Relaxed structures from a DFT study of Mn substituting for Sc at the Σ5 (210)[001] symmetric tilt grain boundary in L12 Al3Sc

They can include metastable forms and reference structures, such as a clean host or a free molecule. Learned potentials proposed many of the starting structures, and made any amorphous part.

A periodic cell (Al81MnSc26, net moment 3.6 μB), relaxed in r2SCAN:
108
Lattice="12.2598 0 0 0 12.2598 0 0 0 12.2598" pbc="T T T"
Mn 0.001 0.001 0
Sc 4.106 0.001 0
Sc 8.154 0 0
Al 2.006 2.006 -0.001
Al 6.131 2.047 0
Al 10.256 2.004 0
Sc 0.001 4.106 0
Sc 4.085 4.084 0
Sc 8.177 4.084 0
Al 2.047 6.131 0
Al 6.13 6.13 0
Al 10.214 6.13 0
Sc 0.001 8.155 0.001
Sc 4.084 8.177 0
Sc 8.177 8.177 0
Al 6.13 10.214 0
Al 2.005 10.256 0
Al 10.255 10.255 0.001
Al 2.004 0 2.003
Al 6.13 0.001 2.046
Al 10.258 0 2.003
Al 0.001 2.004 2.003
Al 4.076 2.038 2.037
Al 8.187 2.038 2.037
Al 2.038 4.075 2.037
Al 6.131 4.088 2.043
Al 10.224 4.074 2.037
Al 0.001 6.13 2.046
Al 4.088 6.13 2.043
Al 8.173 6.13 2.043
Al 2.038 8.186 2.037
Al 6.131 8.173 2.043
Al 10.223 8.186 2.037
Al 4.075 10.223 2.036
Al 8.186 10.223 2.037
Al 0.001 10.257 2.004
Sc 0 0 4.106
Sc 4.084 0 4.082
Sc 8.178 0 4.083
Al 2.038 2.037 4.075
Al 6.131 2.043 4.089
Al 10.224 2.038 4.075
Sc 0.001 4.083 4.083
Sc 4.08 4.08 4.08
Sc 8.181 4.08 4.08
Al 2.042 6.13 4.088
Al 6.13 6.13 4.083
Al 10.218 6.13 4.088
Sc 0.001 8.177 4.083
Sc 4.08 8.181 4.079
Sc 8.181 8.181 4.079
Al 2.038 10.223 4.074
Al 6.13 10.218 4.089
Al 10.224 10.223 4.075
Al 2.047 0 6.13
Al 6.13 0.001 6.13
Al 10.214 0.001 6.13
Al 0 2.047 6.13
Al 4.089 2.043 6.13
Al 8.172 2.043 6.13
Al 2.043 4.088 6.13
Al 6.131 4.082 6.13
Al 10.218 4.088 6.13
Al 0.001 6.13 6.13
Al 4.083 6.131 6.13
Al 8.178 6.13 6.13
Al 2.043 8.173 6.13
Al 6.13 8.179 6.13
Al 10.218 8.173 6.13
Al 0.001 10.214 6.13
Al 4.089 10.218 6.13
Al 8.172 10.218 6.13
Sc 0.001 0.001 8.154
Sc 4.082 0.001 8.178
Sc 8.178 0.001 8.178
Al 2.037 2.038 8.186
Al 6.131 2.043 8.172
Al 10.224 2.038 8.186
Sc 0 4.084 8.178
Sc 4.08 4.08 8.181
Sc 8.182 4.08 8.181
Al 2.043 6.13 8.172
Al 6.13 6.13 8.178
Al 10.219 6.131 8.172
Sc 0 8.178 8.177
Sc 4.08 8.181 8.181
Sc 8.181 8.181 8.181
Al 2.037 10.223 8.185
Al 6.13 10.218 8.171
Al 10.223 10.224 8.185
Al 6.131 0 10.214
Al 4.075 2.038 10.223
Al 8.186 2.038 10.224
Al 2.038 4.075 10.223
Al 6.13 4.088 10.217
Al 10.223 4.074 10.224
Al 0 6.131 10.214
Al 4.088 6.131 10.217
Al 8.173 6.13 10.217
Al 2.037 8.187 10.223
Al 6.13 8.173 10.217
Al 10.223 8.185 10.223
Al 4.074 10.223 10.223
Al 8.185 10.223 10.224
Al 2.003 0.001 10.257
Al 10.258 0.001 10.257
Al 0.001 2.004 10.257
Al 0.001 10.257 10.257

A periodic cell (Al126MnSc41, net moment 3.5 μB), relaxed in r2SCAN with the first 24 atoms held:
168
Lattice="12.2598 0 0 0 9.1379 0 0 0 26.415" pbc="T T T"
Al 2.043 1.541 0.216
Al 6.13 1.541 0.216
Al 10.217 1.541 0.216
Sc 0 8.482 0.871
Sc 4.087 8.482 0.871
Sc 8.173 8.482 0.871
Al 2.043 4.019 1.262
Al 6.13 4.019 1.262
Al 10.217 4.019 1.262
Al 0 2.273 1.929
Al 4.087 2.273 1.929
Al 8.173 2.273 1.929
Al 0 6.841 24.487
Al 4.087 6.841 24.487
Al 8.173 6.841 24.487
Al 2.043 8.588 25.153
Al 6.13 8.588 25.153
Al 10.217 8.588 25.153
Sc 0 3.913 25.544
Sc 4.087 3.913 25.544
Sc 8.173 3.913 25.544
Al 2.043 6.11 26.199
Al 6.13 6.11 26.199
Al 10.217 6.11 26.199
Al 2.047 6.929 2.254
Al 6.131 6.927 2.256
Al 10.216 6.928 2.254
Al 2.046 0.468 2.859
Al 6.13 0.466 2.865
Al 10.215 0.467 2.86
Sc 0 5.033 2.973
Sc 4.09 5.031 2.973
Sc 8.171 5.031 2.974
Al 0 7.803 3.823
Al 4.088 7.801 3.831
Al 8.171 7.8 3.831
Al 2.044 3.206 3.881
Al 6.128 3.207 3.889
Al 10.212 3.206 3.881
Sc -0.001 1.396 4.741
Sc 4.081 1.393 4.752
Sc 8.176 1.393 4.752
Al 2.049 5.935 4.809
Al 6.129 5.931 4.817
Al 10.21 5.934 4.809
Al 4.09 4.121 5.713
Al 8.166 4.121 5.713
Al 12.259 4.12 5.699
Al 2.041 8.698 5.654
Al 6.129 8.697 5.651
Al 10.217 8.698 5.654
Al 2.04 2.292 6.605
Al 6.129 2.303 6.609
Al 10.218 2.293 6.605
Sc -0.001 6.861 6.576
Sc 4.085 6.865 6.61
Sc 8.172 6.866 6.611
Al 0 0.471 7.498
Al 4.077 0.472 7.504
Al 8.181 0.472 7.504
Al 2.038 5.045 7.553
Al 6.13 5.033 7.574
Al 10.221 5.044 7.554
Sc 0 3.224 8.434
Al 2.016 7.808 8.402
Al 6.128 7.787 8.398
Al 10.242 7.807 8.402
Sc 4.067 3.203 8.473
Sc 8.191 3.202 8.474
Al 2.011 1.365 9.314
Al 6.13 1.387 9.321
Al 10.249 1.365 9.315
Al 4.048 5.935 9.396
Al 8.209 5.935 9.397
Al 12.258 5.983 9.371
Mn -0.001 8.739 10.022
Sc 4.105 8.686 10.232
Sc 8.151 8.686 10.233
Al 2.013 4.141 10.338
Al 10.243 4.14 10.338
Al 6.127 4.096 10.354
Al 6.127 6.758 10.95
Al 1.946 6.889 10.958
Al 10.307 6.888 10.959
Al 12.258 2.243 11.207
Al 4.045 2.274 11.278
Al 8.21 2.273 11.277
Al 1.912 0.438 11.853
Al 10.347 0.436 11.852
Al 6.129 0.582 11.938
Sc 4.04 5.193 12.309
Sc 8.218 5.194 12.31
Sc 12.258 5.196 12.352
Al 1.997 2.962 12.963
Al 6.125 3.042 12.987
Al 10.255 2.96 12.962
Al 6.129 7.622 13.402
Al 2.046 7.578 13.473
Al 10.213 7.577 13.473
Sc 4.049 0.689 14.04
Sc 8.21 0.69 14.04
Sc -0.001 0.664 14.105
Al 6.13 5.152 14.437
Al 2.044 5.082 14.47
Al 10.216 5.081 14.471
Al 12.258 6.847 15.142
Al 4.081 6.87 15.121
Al 8.176 6.869 15.122
Al 6.13 2.204 15.445
Al 2.043 2.23 15.456
Al 10.218 2.231 15.455
Al 6.132 8.682 16.044
Al 2.049 8.687 16.074
Al 10.214 8.687 16.075
Sc 0 4.114 16.195
Sc 4.1 4.117 16.177
Sc 8.159 4.117 16.179
Al 4.086 1.345 17.024
Al 8.174 1.345 17.024
Al 0 1.351 17.042
Al 2.048 5.943 17.083
Al 6.131 5.943 17.083
Al 10.213 5.943 17.083
Sc 4.09 7.755 17.949
Sc 8.169 7.755 17.949
Al 2.047 3.216 18.021
Al 6.13 3.211 18.012
Al 10.212 3.216 18.022
Sc 0 7.755 17.952
Al 6.13 0.455 18.848
Al 2.044 0.456 18.857
Al 10.215 0.455 18.858
Al -0.001 5.031 18.918
Al 4.088 5.03 18.91
Al 8.17 5.03 18.911
Sc -0.001 2.288 19.811
Sc 4.088 2.286 19.807
Sc 8.17 2.287 19.808
Al 2.044 6.854 19.809
Al 6.129 6.858 19.809
Al 10.215 6.854 19.81
Al -0.001 8.683 20.707
Al 4.088 8.682 20.706
Al 8.172 8.682 20.705
Al 2.043 4.118 20.765
Al 6.129 4.117 20.763
Al 10.215 4.118 20.765
Al 2.043 1.358 21.601
Al 6.129 1.357 21.6
Al 10.215 1.358 21.601
Sc -0.001 5.956 21.671
Sc 4.087 5.955 21.67
Sc 8.171 5.956 21.669
Al 2.042 7.769 22.531
Al 6.128 7.77 22.53
Al 10.214 7.77 22.531
Al -0.001 3.225 22.586
Al 4.086 3.225 22.585
Al 8.172 3.224 22.585
Sc 0 0.456 23.439
Sc 4.086 0.456 23.439
Sc 8.173 0.456 23.438
Al 2.04 5.028 23.553
Al 6.127 5.029 23.553
Al 10.213 5.028 23.553
Al 2.042 2.354 24.161
Al 6.13 2.354 24.16
Al 10.215 2.354 24.16

A periodic cell (Al126MnSc41, net moment 3.8 μB), relaxed in r2SCAN with the first 24 atoms held:
168
Lattice="12.2598 0 0 0 9.1379 0 0 0 26.415" pbc="T T T"
Al 2.043 1.541 0.216
Al 6.13 1.541 0.216
Al 10.217 1.541 0.216
Sc 0 8.482 0.871
Sc 4.087 8.482 0.871
Sc 8.173 8.482 0.871
Al 2.043 4.019 1.262
Al 6.13 4.019 1.262
Al 10.217 4.019 1.262
Al 0 2.273 1.929
Al 4.087 2.273 1.929
Al 8.173 2.273 1.929
Al 0 6.841 24.487
Al 4.087 6.841 24.487
Al 8.173 6.841 24.487
Al 2.043 8.588 25.153
Al 6.13 8.588 25.153
Al 10.217 8.588 25.153
Sc 0 3.913 25.544
Sc 4.087 3.913 25.544
Sc 8.173 3.913 25.544
Al 2.043 6.11 26.199
Al 6.13 6.11 26.199
Al 10.217 6.11 26.199
Al 2.045 6.914 2.26
Al 6.132 6.914 2.262
Al 10.218 6.914 2.26
Al 2.045 0.452 2.867
Al 6.131 0.453 2.867
Al 10.216 0.453 2.868
Sc 0.001 5.016 2.985
Sc 4.088 5.017 2.983
Sc 8.172 5.017 2.984
Al 0 7.782 3.836
Al 4.086 7.782 3.84
Al 8.174 7.782 3.84
Al 2.044 3.187 3.887
Al 6.128 3.186 3.888
Al 10.213 3.187 3.887
Sc -0.001 1.37 4.756
Sc 4.088 1.371 4.756
Sc 8.171 1.371 4.756
Al 2.044 5.912 4.822
Al 6.13 5.913 4.829
Al 10.216 5.913 4.822
Al -0.001 4.093 5.714
Al 4.086 4.095 5.717
Al 8.172 4.095 5.717
Al 2.044 8.666 5.668
Al 6.129 8.668 5.67
Al 10.214 8.667 5.668
Al 2.047 2.262 6.608
Al 6.13 2.264 6.614
Al 10.212 2.262 6.608
Sc -0.001 6.832 6.617
Sc 4.079 6.832 6.627
Sc 8.18 6.833 6.628
Al 0 0.425 7.515
Al 4.086 0.431 7.526
Al 8.175 0.432 7.526
Al 2.04 4.992 7.565
Al 6.13 5.01 7.58
Al 10.22 4.992 7.566
Al 2.035 7.737 8.444
Al 10.223 7.739 8.444
Al 6.129 7.766 8.422
Sc 0 3.146 8.454
Sc 4.089 3.162 8.47
Sc 8.171 3.162 8.47
Al 2.044 1.337 9.322
Al 6.13 1.34 9.334
Al 10.216 1.337 9.322
Al -0.001 5.868 9.41
Al 4.057 5.893 9.409
Al 8.2 5.894 9.409
Al 2.034 4.072 10.348
Al 6.128 4.09 10.346
Al 10.222 4.072 10.348
Sc 4.061 8.649 10.291
Sc 8.196 8.65 10.289
Sc -0.001 8.666 10.26
Al 6.127 6.758 10.954
Al 1.961 6.694 11.059
Al 10.293 6.695 11.056
Al 4.082 2.303 11.289
Al 8.176 2.302 11.288
Al 12.258 2.283 11.266
Al 2.028 0.618 11.95
Al 6.13 0.583 11.939
Al 10.231 0.618 11.949
Mn 12.258 4.89 12.12
Sc 4.11 5.197 12.325
Sc 8.148 5.2 12.326
Al 6.127 3.049 13.004
Al 2.009 3.072 13.011
Al 10.243 3.072 13.01
Al 6.13 7.644 13.404
Al 2.097 7.743 13.457
Al 10.164 7.742 13.457
Sc -0.001 0.739 14.08
Sc 4.108 0.743 14.08
Sc 8.152 0.742 14.081
Al 1.949 5.271 14.321
Al 10.312 5.269 14.323
Al 6.13 5.179 14.449
Al 4.088 6.927 15.114
Al 8.17 6.926 15.114
Al 0 6.991 15.113
Al 2.035 2.248 15.464
Al 10.226 2.248 15.464
Al 6.131 2.272 15.472
Sc 0.001 4.172 16.116
Sc 4.055 4.171 16.114
Sc 8.206 4.17 16.115
Al 6.132 8.727 16.062
Al 2.047 8.75 16.086
Al 10.217 8.751 16.086
Al 0 1.397 17.038
Al 4.085 1.4 17.031
Al 8.175 1.4 17.032
Al 2.031 5.993 17.04
Al 10.232 5.993 17.04
Al 6.132 5.977 17.067
Sc 4.085 7.795 17.939
Sc 8.176 7.795 17.939
Al 2.039 3.268 17.992
Al 6.13 3.27 17.997
Al 10.223 3.268 17.992
Sc 0 7.804 17.96
Al 2.045 0.499 18.85
Al 6.131 0.496 18.841
Al 10.216 0.499 18.85
Al -0.001 5.069 18.884
Al 4.081 5.063 18.882
Al 8.178 5.063 18.882
Sc 0 2.326 19.802
Sc 4.086 2.324 19.799
Sc 8.174 2.324 19.8
Al 2.044 6.884 19.795
Al 6.13 6.883 19.793
Al 10.215 6.884 19.795
Al 6.129 4.147 20.748
Al 0.001 8.713 20.705
Al 4.087 8.711 20.698
Al 8.174 8.71 20.698
Al 2.043 4.148 20.751
Al 10.216 4.148 20.752
Al 2.044 1.386 21.596
Al 6.13 1.383 21.594
Al 10.216 1.386 21.597
Sc -0.001 5.979 21.656
Sc 4.087 5.977 21.655
Sc 8.172 5.977 21.656
Al 2.042 7.788 22.524
Al 6.128 7.787 22.525
Al 10.214 7.788 22.525
Al 0 3.246 22.581
Al 4.087 3.244 22.579
Al 8.172 3.244 22.579
Sc 0 0.471 23.439
Sc 4.087 0.469 23.438
Sc 8.173 0.469 23.438
Al 2.041 5.043 23.547
Al 6.127 5.041 23.546
Al 10.213 5.043 23.547
Al 2.043 2.368 24.158
Al 6.13 2.367 24.156
Al 10.216 2.369 24.158

A slab (Al126MnSc41, net moment 3.6 μB), relaxed in r2SCAN with the first 24 atoms held:
168
Lattice="12.2598 0 0 0 9.1379 0 0 0 38.92" pbc="T T F"
Al 0.001 6.84 17.536
Al 4.088 6.84 17.536
Al 8.174 6.84 17.536
Al 2.044 8.568 18.208
Al 6.131 8.568 18.208
Al 10.217 8.568 18.208
Sc 0.001 3.914 18.576
Sc 4.088 3.914 18.576
Sc 8.174 3.914 18.576
Al 2.044 6.105 19.265
Al 6.131 6.105 19.265
Al 10.217 6.105 19.265
Al 2.044 1.536 19.653
Al 6.131 1.536 19.653
Al 10.217 1.536 19.653
Sc 0.001 8.483 20.342
Sc 4.088 8.483 20.342
Sc 8.174 8.483 20.342
Al 2.044 3.999 20.71
Al 6.131 3.999 20.71
Al 10.217 3.999 20.71
Al 0.001 2.271 21.382
Al 4.088 2.271 21.382
Al 8.174 2.271 21.382
Al 2.038 7.723 6.491
Al 6.125 7.723 6.491
Al 10.211 7.723 6.491
Sc 4.083 0.467 7.272
Sc 8.169 0.467 7.272
Sc 12.256 0.467 7.272
Al 2.037 5.136 7.479
Al 6.124 5.136 7.479
Al 10.211 5.136 7.479
Al 4.082 6.814 8.111
Al 8.169 6.814 8.111
Al 12.256 6.814 8.111
Al 2.041 2.313 8.267
Al 6.128 2.313 8.267
Al 10.214 2.313 8.267
Al 2.04 8.661 9.119
Al 6.127 8.661 9.119
Al 10.213 8.661 9.119
Sc 4.083 4.133 9.238
Sc 8.17 4.133 9.238
Sc 12.256 4.133 9.238
Al 4.083 1.381 10.037
Al 8.17 1.381 10.037
Al 12.257 1.381 10.037
Al 2.039 5.969 10.127
Al 6.126 5.969 10.127
Al 10.213 5.969 10.127
Al 2.041 3.202 11.014
Al 6.127 3.201 11.014
Al 10.214 3.202 11.014
Sc 4.083 7.792 11.018
Sc 8.17 7.792 11.018
Sc 12.256 7.792 11.018
Al 2.041 0.479 11.906
Al 6.127 0.479 11.906
Al 10.214 0.479 11.906
Al 4.083 5.049 11.952
Al 8.17 5.049 11.952
Al 12.257 5.049 11.952
Sc 4.084 2.301 12.838
Sc 8.171 2.301 12.838
Sc 12.257 2.301 12.838
Al 2.041 6.868 12.859
Al 6.128 6.869 12.859
Al 10.214 6.868 12.859
Al 2.041 4.13 13.799
Al 6.128 4.13 13.799
Al 10.214 4.13 13.799
Al 4.084 8.697 13.765
Al 8.171 8.697 13.765
Al 12.257 8.697 13.765
Al 2.04 1.371 14.645
Al 6.127 1.371 14.644
Al 10.214 1.371 14.645
Sc 4.084 5.966 14.721
Sc 8.171 5.966 14.72
Sc 12.258 5.966 14.721
Al -0.001 3.233 15.618
Al 4.086 3.233 15.619
Al 8.172 3.233 15.619
Al 2.041 7.782 15.586
Al 6.127 7.782 15.586
Al 10.214 7.782 15.586
Sc 0 0.468 16.507
Sc 4.086 0.468 16.507
Sc 8.173 0.468 16.507
Al 2.042 5.038 16.596
Al 6.129 5.038 16.596
Al 10.216 5.038 16.596
Al 2.043 2.371 17.192
Al 6.13 2.37 17.192
Al 10.217 2.371 17.192
Al 2.046 6.942 21.724
Al 6.13 6.942 21.728
Al 10.214 6.942 21.724
Al 2.046 0.47 22.322
Al 6.129 0.47 22.325
Al 10.212 0.47 22.322
Sc 0 5.04 22.407
Sc 4.089 5.039 22.41
Sc 8.17 5.038 22.41
Al 2.044 3.213 23.328
Al 6.127 3.213 23.333
Al 10.21 3.213 23.328
Al -0.001 7.806 23.292
Al 4.087 7.804 23.303
Al 8.171 7.804 23.303
Sc 4.089 1.396 24.205
Sc 8.166 1.396 24.205
Sc 12.258 1.397 24.194
Al 2.046 5.944 24.267
Al 6.127 5.944 24.279
Al 10.209 5.944 24.267
Al 12.257 4.132 25.136
Al 2.046 8.7 25.119
Al 6.128 8.701 25.135
Al 10.21 8.7 25.119
Al 4.088 4.131 25.153
Al 8.165 4.131 25.152
Al 2.048 2.298 26.051
Al 6.128 2.295 26.07
Al 10.208 2.298 26.05
Sc 4.085 6.873 26.089
Sc 8.169 6.873 26.089
Sc 12.257 6.875 26.059
Al 12.256 0.48 26.948
Al 4.09 0.475 26.989
Al 8.163 0.476 26.989
Al 2.045 5.051 26.996
Al 6.127 5.058 27.028
Al 10.21 5.051 26.996
Sc 4.09 3.223 27.899
Sc 8.163 3.223 27.898
Sc 12.256 3.224 27.853
Al 2.035 7.764 27.91
Al 6.127 7.787 27.939
Al 10.219 7.764 27.911
Al 2.038 1.405 28.78
Al 6.127 1.396 28.821
Al 10.214 1.405 28.781
Al 12.257 5.959 28.821
Al 4.071 5.955 28.891
Al 8.182 5.955 28.892
Al 2.043 4.112 29.748
Al 10.208 4.111 29.748
Sc 4.034 8.699 29.739
Sc 8.219 8.699 29.74
Sc 12.256 8.725 29.65
Al 6.126 4.101 29.806
Al 12.255 2.291 30.697
Al 1.935 6.829 30.695
Al 10.32 6.829 30.697
Al 6.127 6.891 30.667
Al 4.053 2.267 30.844
Al 8.198 2.268 30.842
Mn 12.254 4.916 31.249
Al 1.971 0.641 31.449
Al 6.125 0.582 31.45
Al 10.278 0.64 31.451
Sc 4.075 5.06 31.647
Sc 8.177 5.061 31.648
Al 6.126 3.189 32.422
Al 1.899 3.311 32.378
Al 10.347 3.308 32.379

A slab (Al126MnSc41, net moment 3.4 μB), relaxed in r2SCAN with the first 24 atoms held:
168
Lattice="12.2598 0 0 0 9.1379 0 0 0 38.92" pbc="T T F"
Al 0.001 6.84 17.536
Al 4.088 6.84 17.536
Al 8.174 6.84 17.536
Al 2.044 8.568 18.208
Al 6.131 8.568 18.208
Al 10.217 8.568 18.208
Sc 0.001 3.914 18.576
Sc 4.088 3.914 18.576
Sc 8.174 3.914 18.576
Al 2.044 6.105 19.265
Al 6.131 6.105 19.265
Al 10.217 6.105 19.265
Al 2.044 1.536 19.653
Al 6.131 1.536 19.653
Al 10.217 1.536 19.653
Sc 0.001 8.483 20.342
Sc 4.088 8.483 20.342
Sc 8.174 8.483 20.342
Al 2.044 3.999 20.71
Al 6.131 3.999 20.71
Al 10.217 3.999 20.71
Al 0.001 2.271 21.382
Al 4.088 2.271 21.382
Al 8.174 2.271 21.382
Al 2.038 7.717 6.491
Al 6.124 7.716 6.491
Al 10.211 7.717 6.492
Sc 4.082 0.461 7.272
Sc 8.169 0.461 7.272
Sc 12.256 0.461 7.272
Al 2.037 5.13 7.479
Al 6.124 5.13 7.479
Al 10.21 5.13 7.479
Al 4.082 6.808 8.112
Al 8.169 6.808 8.112
Al 12.255 6.808 8.112
Al 2.041 2.306 8.267
Al 6.127 2.307 8.267
Al 10.214 2.306 8.267
Al 2.04 8.655 9.119
Al 6.126 8.655 9.119
Al 10.213 8.655 9.119
Sc 4.083 4.127 9.239
Sc 8.169 4.127 9.239
Sc 12.256 4.127 9.239
Al 4.083 1.375 10.037
Al 8.17 1.375 10.037
Al 12.256 1.375 10.037
Al 2.039 5.963 10.127
Al 6.126 5.963 10.127
Al 10.212 5.963 10.127
Al 2.04 3.196 11.015
Al 6.127 3.196 11.015
Al 10.213 3.196 11.014
Sc 4.083 7.786 11.018
Sc 8.169 7.786 11.018
Sc 12.256 7.786 11.018
Al 2.041 0.474 11.906
Al 6.127 0.474 11.906
Al 10.214 0.474 11.906
Al 4.083 5.044 11.952
Al 8.17 5.044 11.952
Al 12.256 5.044 11.952
Sc 4.084 2.297 12.839
Sc 8.17 2.297 12.839
Sc 12.257 2.297 12.838
Al 2.041 6.864 12.859
Al 6.128 6.864 12.859
Al 10.214 6.864 12.859
Al 2.041 4.127 13.799
Al 6.128 4.127 13.799
Al 10.214 4.127 13.799
Al 4.084 8.693 13.765
Al 8.17 8.693 13.765
Al 12.257 8.693 13.765
Al 2.04 1.368 14.645
Al 6.127 1.368 14.644
Al 10.213 1.368 14.645
Sc 4.084 5.963 14.721
Sc 8.171 5.963 14.721
Sc 12.258 5.963 14.721
Al -0.001 3.23 15.619
Al 4.086 3.23 15.619
Al 8.173 3.231 15.619
Al 2.041 7.779 15.586
Al 6.127 7.779 15.586
Al 10.214 7.779 15.586
Sc 0 0.465 16.506
Sc 4.086 0.466 16.506
Sc 8.173 0.466 16.506
Al 2.042 5.035 16.596
Al 6.129 5.036 16.596
Al 10.215 5.035 16.596
Al 2.043 2.368 17.192
Al 6.13 2.368 17.192
Al 10.217 2.368 17.192
Al 2.046 6.944 21.725
Al 6.13 6.942 21.728
Al 10.215 6.944 21.725
Al 2.044 0.472 22.319
Al 6.129 0.469 22.326
Al 10.214 0.472 22.32
Sc 0 5.042 22.409
Sc 4.088 5.04 22.408
Sc 8.172 5.04 22.409
Al 2.043 3.215 23.328
Al 6.128 3.216 23.336
Al 10.211 3.215 23.328
Al -0.001 7.808 23.294
Al 4.088 7.805 23.302
Al 8.171 7.805 23.302
Sc 4.081 1.397 24.205
Sc 8.174 1.397 24.205
Sc 12.258 1.403 24.19
Al 2.045 5.947 24.27
Al 6.128 5.941 24.276
Al 10.21 5.946 24.27
Al 12.258 4.134 25.14
Al 2.037 8.705 25.126
Al 6.128 8.699 25.121
Al 10.22 8.705 25.126
Al 4.091 4.133 25.154
Al 8.164 4.133 25.153
Al 2.038 2.297 26.056
Al 6.128 2.306 26.062
Al 10.217 2.297 26.056
Sc 4.081 6.875 26.088
Sc 8.174 6.875 26.088
Sc 12.258 6.868 26.05
Al 4.072 0.481 26.97
Al 8.181 0.48 26.971
Al 12.257 0.478 26.971
Al 6.128 5.049 27.016
Al 2.038 5.067 27.01
Al 10.217 5.067 27.01
Sc 4.07 3.228 27.902
Sc 8.183 3.227 27.902
Sc 12.257 3.256 27.857
Al 1.998 7.799 27.927
Al 6.127 7.761 27.909
Al 10.256 7.799 27.927
Al 2.007 1.38 28.77
Al 6.127 1.399 28.79
Al 10.246 1.378 28.77
Al 4.062 5.952 28.887
Al 8.193 5.952 28.887
Al 12.256 6.021 28.889
Mn 12.259 8.775 29.54
Sc 4.094 8.688 29.684
Sc 8.16 8.688 29.686
Al 2.014 4.097 29.771
Al 6.126 4.082 29.802
Al 10.239 4.096 29.772
Al 1.95 6.947 30.637
Al 10.305 6.945 30.638
Al 12.256 2.218 30.667
Al 6.127 6.845 30.656
Al 4.057 2.215 30.804
Al 8.194 2.215 30.803
Al 1.923 0.472 31.355
Al 10.328 0.471 31.355
Al 6.124 0.57 31.427
Sc 4.009 5.004 31.628
Sc 8.241 5.003 31.627
Sc 12.255 4.994 31.643
Al 1.969 3.057 32.381
Al 10.279 3.055 32.381
Al 6.125 3.165 32.412
